Relaxed surfaces of GeAs (Fm-3m)

Miller indices refer to the conventional cell with roughly a = 5.4 Å. A slab's termination, or an adsorbate's site, needn't be the most stable one. Unless it was free, the lattice is the bulk crystal's, which may come from another functional.

A (111) slab (5 As and 5 Ge atoms), relaxed in r2SCAN with the first 4 atoms held:
10
Lattice="3.8003 0 0 -1.9001 3.2911 0 0 0 27.8631" pbc="T T F"
As 0 0 11.604
Ge 1.9 1.097 13.156
As 0 2.194 14.707
Ge 0 0 16.259
Ge 1.901 1.095 6.582
As 0.002 2.192 7.792
Ge 0 2.194 10.28
As 1.9 1.097 17.547
Ge 1.901 1.097 19.992
As 0.001 2.194 21.102
